Relaxed structures: R3m MoS2(0001) on Fm-3m Mg2Sn(111)

9 cells of MoS2(0001) on 4 of Mg2Sn(111), with [11-20] along [10-1]; the film is strained by −0.1% and −0.1% in the plane and +0.4% along its normal. The learned potential PET-MAD placed the film on the substrate, for up to three pairs of terminations. DFT then relaxed up to 6 Å on each side of the interface, with the rest of the substrate held and the rest of the film rigid, and the same atoms of each slab alone.

The interface (48 Mg, 36 Mo, 72 S and 24 Sn atoms), relaxed in r2SCAN+rVV10:
180
Lattice="9.5282 0 0 -4.7641 8.2516 0 0 0 60.48" pbc="T T F"
Mg 0.002 -0.001 7.567
Mg 4.766 -0.001 7.567
Mg -2.38 4.125 7.567
Mg 2.384 4.125 7.567
Sn 2.382 1.374 8.217
Sn 7.146 1.374 8.217
Sn 0 5.5 8.217
Sn 4.764 5.5 8.217
Mg 0.003 2.749 9.306
Mg 4.767 2.749 9.306
Mg -2.379 6.875 9.306
Mg 2.385 6.875 9.306
Mg 2.385 1.374 11.19
Mg 7.149 1.374 11.19
Mg 0.003 5.5 11.19
Mg 4.767 5.5 11.19
Sn 0 2.75 12.196
Sn 4.764 2.75 12.196
Sn -2.382 6.876 12.196
Sn 2.382 6.876 12.196
Mg 0 0 13.168
Mg 4.764 0 13.168
Mg -2.382 4.126 13.168
Mg 2.382 4.126 13.168
Mg 0 2.75 15.113
Mg 4.764 2.75 15.113
Mg -2.382 6.876 15.113
Mg 2.382 6.876 15.113
Sn 0 0 16.085
Sn 4.764 0 16.085
Sn -2.382 4.126 16.085
Sn 2.382 4.126 16.085
Mg 2.382 1.375 17.058
Mg 7.146 1.375 17.058
Mg 0 5.501 17.058
Mg 4.764 5.501 17.058
Mg 0 0 19.003
Mg 4.764 0 19.003
Mg -2.382 4.126 19.003
Mg 2.382 4.126 19.003
Sn 2.382 1.375 19.975
Sn 7.146 1.375 19.975
Sn 0 5.501 19.975
Sn 4.764 5.501 19.975
Mg 0 2.75 20.948
Mg 4.764 2.75 20.948
Mg -2.382 6.876 20.948
Mg 2.382 6.876 20.948
Mg 2.382 1.375 22.893
Mg 7.146 1.375 22.893
Mg 0 5.501 22.893
Mg 4.764 5.501 22.893
Sn 0 2.75 23.865
Sn 4.764 2.75 23.865
Sn -2.382 6.876 23.865
Sn 2.382 6.876 23.865
Mg 0.007 8.247 24.846
Mg -2.375 4.121 24.905
Mg 2.389 4.12 24.903
Mg -4.757 8.247 24.902
Mg 4.748 2.784 26.816
Mg -2.424 6.866 26.815
Mg 2.387 6.869 26.815
Mg -0.02 2.757 26.876
Sn 4.751 0.001 27.709
Sn 2.384 4.137 27.852
Sn 7.119 4.135 27.862
Sn 4.75 8.236 27.851
Mg 2.434 1.339 28.679
Mg 7.088 1.335 28.698
Mg 0 5.56 28.693
Mg 4.766 5.496 28.906
S 3.049 0.948 31.25
S -0.09 6.379 31.249
S -0.094 0.958 31.31
S 6.305 0.952 31.25
S -1.652 3.66 31.312
S 1.469 3.663 31.307
S 4.678 3.683 31.26
S -3.272 6.421 31.259
S 3.089 6.427 31.262
Mo 1.484 0.009 32.839
Mo 4.676 0.009 32.785
Mo 7.862 0.011 32.843
Mo 3.079 2.772 32.838
Mo 6.269 2.771 32.845
Mo -1.685 5.498 32.842
Mo 1.503 5.499 32.84
Mo 4.673 5.511 32.835
Mo -0.091 2.76 32.905
S -0.09 0.907 34.426
S 3.101 0.917 34.364
S 6.246 0.917 34.37
S -1.694 3.687 34.43
S 1.515 3.686 34.425
S 4.671 3.68 34.393
S -3.269 6.427 34.393
S -0.09 6.445 34.367
S 3.087 6.426 34.393
S 1.499 1.844 37.478
S 4.675 1.844 37.478
S 7.851 1.844 37.478
S -0.089 4.594 37.478
S 3.087 4.594 37.478
S 6.263 4.594 37.478
S -1.677 7.345 37.478
S 1.499 7.345 37.478
S 4.675 7.345 37.478
Mo -0.089 0.927 39.034
Mo 3.087 0.927 39.034
Mo 6.263 0.927 39.034
Mo -1.677 3.677 39.034
Mo 1.499 3.677 39.034
Mo 4.675 3.677 39.034
Mo -3.265 6.428 39.034
Mo -0.089 6.428 39.034
Mo 3.087 6.428 39.034
S 1.499 1.844 40.589
S 4.675 1.844 40.589
S 7.851 1.844 40.589
S -0.089 4.594 40.589
S 3.087 4.594 40.589
S 6.263 4.594 40.589
S -1.677 7.345 40.589
S 1.499 7.345 40.589
S 4.675 7.345 40.589
S 1.499 0.01 43.707
S 4.675 0.01 43.707
S 7.851 0.01 43.707
S -0.089 2.76 43.707
S 3.087 2.76 43.707
S 6.263 2.76 43.707
S -1.677 5.511 43.707
S 1.499 5.511 43.707
S 4.675 5.511 43.707
Mo 1.499 1.844 45.263
Mo 4.675 1.844 45.263
Mo 7.851 1.844 45.263
Mo -0.089 4.594 45.263
Mo 3.087 4.594 45.263
Mo 6.263 4.594 45.263
Mo -1.678 7.345 45.263
Mo 1.499 7.345 45.263
Mo 4.675 7.345 45.263
S 1.499 0.01 46.818
S 4.675 0.01 46.818
S 7.851 0.01 46.818
S -0.089 2.76 46.818
S 3.087 2.76 46.818
S 6.263 2.76 46.818
S -1.677 5.511 46.818
S 1.499 5.511 46.818
S 4.675 5.511 46.818
S -0.091 0.937 49.854
S 3.085 0.937 49.854
S 6.261 0.937 49.854
S -1.679 3.687 49.854
S 1.497 3.687 49.854
S 4.673 3.687 49.854
S -3.268 6.438 49.854
S -0.091 6.438 49.854
S 3.085 6.438 49.854
Mo 1.496 0.018 51.408
Mo 4.672 0.018 51.408
Mo 7.848 0.018 51.408
Mo -0.092 2.769 51.408
Mo 3.084 2.769 51.408
Mo 6.26 2.769 51.408
Mo -1.68 5.519 51.408
Mo 1.496 5.519 51.408
Mo 4.672 5.519 51.408
S -0.091 0.936 52.963
S 3.085 0.936 52.963
S 6.261 0.936 52.963
S -1.679 3.687 52.963
S 1.496 3.687 52.963
S 4.673 3.687 52.963
S -3.268 6.437 52.963
S -0.091 6.437 52.963
S 3.085 6.437 52.963

The strained slab of R3m MoS2(0001) alone (36 Mo and 72 S atoms), relaxed in r2SCAN+rVV10:
108
Lattice="9.5282 0 0 -4.7641 8.2516 0 0 0 35.84" pbc="T T F"
S -0.11 0.93 7.102
S 3.066 0.93 7.102
S 6.242 0.93 7.102
S -1.698 3.681 7.102
S 1.478 3.681 7.102
S 4.654 3.681 7.102
S -3.287 6.431 7.102
S -0.111 6.431 7.102
S 3.065 6.431 7.103
Mo 1.477 0.013 8.657
Mo 4.653 0.012 8.657
Mo 7.829 0.013 8.657
Mo -0.111 2.763 8.657
Mo 3.065 2.763 8.657
Mo 6.241 2.763 8.657
Mo -1.699 5.513 8.657
Mo 1.477 5.513 8.657
Mo 4.653 5.514 8.657
S -0.11 0.931 10.211
S 3.066 0.931 10.211
S 6.241 0.931 10.211
S -1.699 3.682 10.211
S 1.477 3.681 10.211
S 4.653 3.681 10.211
S -3.287 6.432 10.211
S -0.111 6.432 10.211
S 3.065 6.433 10.211
S 1.477 1.853 13.254
S 4.653 1.853 13.254
S 7.829 1.853 13.254
S -0.111 4.604 13.254
S 3.065 4.604 13.254
S 6.241 4.604 13.254
S -1.699 7.354 13.254
S 1.477 7.354 13.254
S 4.653 7.354 13.254
Mo -0.111 0.936 14.81
Mo 3.065 0.936 14.81
Mo 6.241 0.936 14.81
Mo -1.699 3.687 14.81
Mo 1.477 3.687 14.81
Mo 4.653 3.687 14.81
Mo -3.287 6.437 14.81
Mo -0.111 6.437 14.81
Mo 3.065 6.437 14.81
S 1.477 1.853 16.365
S 4.653 1.853 16.365
S 7.829 1.853 16.365
S -0.111 4.604 16.365
S 3.065 4.604 16.365
S 6.241 4.604 16.365
S -1.699 7.354 16.365
S 1.477 7.354 16.365
S 4.653 7.354 16.365
S 1.477 0.019 19.483
S 4.653 0.019 19.483
S 7.829 0.019 19.483
S -0.111 2.77 19.483
S 3.065 2.77 19.483
S 6.241 2.77 19.483
S -1.699 5.521 19.483
S 1.477 5.521 19.483
S 4.653 5.521 19.483
Mo 1.477 1.853 21.039
Mo 4.653 1.853 21.039
Mo 7.829 1.853 21.039
Mo -0.111 4.604 21.039
Mo 3.065 4.604 21.039
Mo 6.241 4.604 21.039
Mo -1.699 7.354 21.039
Mo 1.477 7.354 21.039
Mo 4.653 7.354 21.039
S 1.477 0.019 22.594
S 4.653 0.019 22.594
S 7.829 0.019 22.594
S -0.111 2.77 22.594
S 3.065 2.77 22.594
S 6.241 2.77 22.594
S -1.699 5.521 22.594
S 1.477 5.521 22.594
S 4.653 5.521 22.594
S -0.113 0.947 25.629
S 3.063 0.947 25.629
S 6.239 0.947 25.629
S -1.701 3.697 25.629
S 1.475 3.697 25.629
S 4.651 3.697 25.629
S -3.289 6.448 25.629
S -0.113 6.448 25.629
S 3.063 6.448 25.629
Mo 1.475 0.028 27.183
Mo 4.651 0.028 27.183
Mo 7.827 0.028 27.183
Mo -0.113 2.778 27.183
Mo 3.063 2.778 27.183
Mo 6.239 2.778 27.183
Mo -1.701 5.529 27.183
Mo 1.475 5.529 27.183
Mo 4.651 5.529 27.183
S -0.113 0.946 28.738
S 3.063 0.946 28.738
S 6.239 0.946 28.738
S -1.701 3.696 28.738
S 1.475 3.696 28.738
S 4.651 3.696 28.738
S -3.289 6.447 28.738
S -0.113 6.447 28.738
S 3.063 6.447 28.738
